Relaxed structures from a DFT study of CF4 adsorbed on bare cubic TaN(100), distorted

They can include metastable forms and reference structures, such as a clean host or a free molecule. Learned potentials proposed many of the starting structures, and made any amorphous part.

A slab (48 N and 48 Ta atoms), relaxed in vdW-DF2 with the first 32 atoms held:
96
Lattice="12.7711 0 0 0 12.7711 0 0 0 22.6424" pbc="T T F"
N 0 0 5.146
N 3.193 0 5.146
N 6.385 0 5.146
N 9.578 0 5.146
Ta 1.596 1.596 5.146
Ta 4.789 1.596 5.146
Ta 7.981 1.596 5.146
Ta 11.175 1.596 5.146
N 0 3.193 5.146
N 3.193 3.193 5.146
N 6.385 3.193 5.146
N 9.578 3.193 5.146
Ta 1.596 4.789 5.146
Ta 4.789 4.789 5.146
Ta 7.981 4.789 5.146
Ta 11.175 4.789 5.146
N 0 6.385 5.146
N 3.193 6.385 5.146
N 6.385 6.385 5.146
N 9.578 6.385 5.146
Ta 1.596 7.981 5.146
Ta 4.789 7.981 5.146
Ta 7.981 7.981 5.146
Ta 11.175 7.981 5.146
N 0 9.578 5.146
N 3.193 9.578 5.146
N 6.385 9.578 5.146
N 9.578 9.578 5.146
Ta 1.596 11.175 5.146
Ta 4.789 11.175 5.146
Ta 7.981 11.175 5.146
Ta 11.175 11.175 5.146
N 11.112 1.39 7.323
N 8.043 1.803 7.323
Ta 3.268 3.318 7.332
N 8.033 4.62 7.331
N 11.123 4.958 7.33
Ta 3.117 6.26 7.332
N 11.112 7.775 7.323
N 8.043 8.188 7.323
Ta 3.264 9.708 7.333
N 8.032 11.005 7.33
N 11.123 11.343 7.331
Ta 3.121 12.641 7.334
Ta 6.568 0.03 7.407
Ta 9.337 0.013 7.378
N 4.737 1.494 7.355
N 1.649 1.694 7.355
Ta 9.819 3.179 7.378
Ta 12.588 3.162 7.407
N 1.509 4.625 7.389
N 4.875 4.953 7.389
Ta 6.567 6.416 7.407
Ta 9.336 6.398 7.378
N 4.735 7.883 7.355
N 1.648 8.084 7.354
Ta 12.587 9.547 7.406
Ta 9.819 9.565 7.378
N 1.505 11.013 7.386
N 4.88 11.335 7.386
Ta 6.334 3.208 7.508
Ta 0.051 6.369 7.508
Ta 6.335 9.593 7.51
Ta 0.049 12.756 7.51
Ta 1.454 1.438 9.543
Ta 11.325 1.468 9.547
Ta 7.831 1.725 9.546
Ta 4.933 1.753 9.543
Ta 7.837 4.688 9.55
Ta 11.318 4.888 9.55
Ta 1.452 7.824 9.542
Ta 11.325 7.852 9.545
Ta 4.931 8.139 9.543
Ta 7.83 8.11 9.547
N 3.227 3.194 9.601
N 9.588 3.197 9.592
Ta 4.935 4.651 9.575
Ta 1.449 4.926 9.576
N 3.159 6.382 9.601
N 9.567 6.381 9.592
N 3.224 9.58 9.602
N 9.588 9.582 9.591
Ta 4.934 11.038 9.575
Ta 7.837 11.074 9.55
Ta 1.449 11.311 9.575
Ta 11.318 11.275 9.551
N 3.16 12.767 9.602
N 9.568 12.767 9.592
N 6.35 0.016 9.791
N 0.037 3.175 9.791
N 6.348 6.402 9.791
N 0.034 9.561 9.79
N 6.404 3.201 10.295
N 12.751 6.376 10.295
N 6.404 9.587 10.295
N 12.751 12.763 10.296
